Relaxed crystal structures

FeInO3 (R3c), relaxed in r2SCAN:
{"group": "R3c", "cell": {"a": 5.283, "c": 14.009}, "sites": [["In", "6a", 0, 0, 0.289], ["Fe", "6a", 0, 0, 0.0053], ["O", "18b", 0.051, 0.351, 0.0688]]}

InRuO4 (I41md), relaxed in r2SCAN:
{"group": "I4_1md", "cell": {"a": 6.649, "c": 6.39}, "sites": [["Ru", "4a", 0, 0, 0], ["In", "4a", 0, 0, 0.5072], ["O", "8b", 0, 0.1979, 0.2371], ["O", "8b", 0, 0.1896, 0.782]]}

MnFeIn2O6 (P21/c), relaxed in r2SCAN:
{"group": "P2_1/c", "cell": {"a": 7.708, "b": 5.154, "c": 5.428, "beta": 89.6}, "sites": [["Mn", "2c", 0, 0.5, 0], ["Fe", "2d", 0.5, 0.5, 0], ["In", "4e", 0.2495, 0.9762, 0.066], ["O", "4e", 0.2483, 0.1326, 0.4401], ["O", "4e", 0.0682, 0.7026, 0.3152], ["O", "4e", 0.4298, 0.6931, 0.3041]]}

InOsO4 (I41md), relaxed in r2SCAN:
{"group": "I4_1md", "cell": {"a": 6.639, "c": 6.445}, "sites": [["Os", "4a", 0, 0, 0], ["In", "4a", 0, 0, 0.5072], ["O", "8b", 0, 0.1989, 0.2354], ["O", "8b", 0, 0.1896, 0.7789]]}

InOsO4 (I41md), relaxed in HSE06:
{"group": "I4_1md", "cell": {"a": 6.633, "c": 6.42}, "sites": [["Os", "4a", 0, 0, 0], ["In", "4a", 0, 0, 0.5079], ["O", "8b", 0, 0.1986, 0.2368], ["O", "8b", 0, 0.1891, 0.781]]}

FeInTeO6 (P-421m), relaxed in r2SCAN:
{"group": "P-42_1m", "cell": {"a": 4.713, "c": 9.371}, "sites": [["Fe", "2c", 0, 0.5, 0.0814], ["In", "2c", 0, 0.5, 0.4117], ["Te", "2c", 0, 0.5, 0.7604], ["O", "4e", 0.3083, 0.8083, 0.0851], ["O", "4e", 0.3139, 0.8139, 0.398], ["O", "4e", 0.2905, 0.7905, 0.7641]]}

MnFeIn2O6 (Pc), relaxed in r2SCAN:
{"group": "Pc", "cell": {"a": 5.647, "b": 5.261, "c": 7.61, "beta": 86.48}, "sites": [["Mn", "2a", 0.988, 0.0004, 0.994], ["Fe", "2a", 0.5084, 0.5071, 0.4965], ["In", "2a", 0.5612, -0.0014, 0.2818], ["In", "2a", 0.0755, 0.4999, 0.7807], ["O", "2a", 0.2865, 0.2122, 0.9137], ["O", "2a", 0.1425, 0.6903, 0.0375], ["O", "2a", 0.7929, 0.2918, 0.9175], ["O", "2a", 0.6433, 0.8235, 0.0366], ["O", "2a", 0.9521, 0.1227, 0.2404], ["O", "2a", 0.4559, 0.623, 0.7381]]}

FeInReO6 (P-421m), relaxed in r2SCAN:
{"group": "P-42_1m", "cell": {"a": 4.694, "c": 9.292}, "sites": [["Fe", "2c", 0, 0.5, 0.0706], ["In", "2c", 0, 0.5, 0.41], ["Re", "2c", 0, 0.5, 0.7631], ["O", "4e", 0.2974, 0.7974, 0.0902], ["O", "4e", 0.3138, 0.8138, 0.3972], ["O", "4e", 0.2812, 0.7812, 0.7668]]}

InOsO4 (P21212), relaxed in r2SCAN:
{"group": "P2_12_12", "cell": {"a": 5.158, "b": 4.639, "c": 5.867}, "sites": [["Os", "2a", 0, 0, 0.9062], ["In", "2b", 0, 0.5, 0.4211], ["O", "4c", 0.1857, 0.2611, 0.1156], ["O", "4c", 0.3363, 0.7204, 0.3374]]}

InOsO4 (P-421m), relaxed in r2SCAN:
{"group": "P-42_1m", "cell": {"a": 4.694, "c": 6.436}, "sites": [["Os", "2c", 0, 0.5, 0.1167], ["In", "2c", 0, 0.5, 0.6232], ["O", "4e", 0.2958, 0.7958, 0.1038], ["O", "4e", 0.3131, 0.8131, 0.6515]]}

InOsO4 (P21/c), relaxed in r2SCAN:
{"group": "P2_1/c", "cell": {"a": 7.476, "b": 5.219, "c": 7.305, "beta": 101.16}, "sites": [["In", "4e", 0.1577, 0.2362, 0.364], ["Os", "4e", 0.3343, 0.7419, 0.1926], ["O", "4e", 0.1025, 0.5624, 0.1858], ["O", "4e", 0.1978, 0.0469, 0.1077], ["O", "4e", 0.3218, 0.6126, 0.9399], ["O", "4e", 0.4384, 0.0789, 0.8012]]}
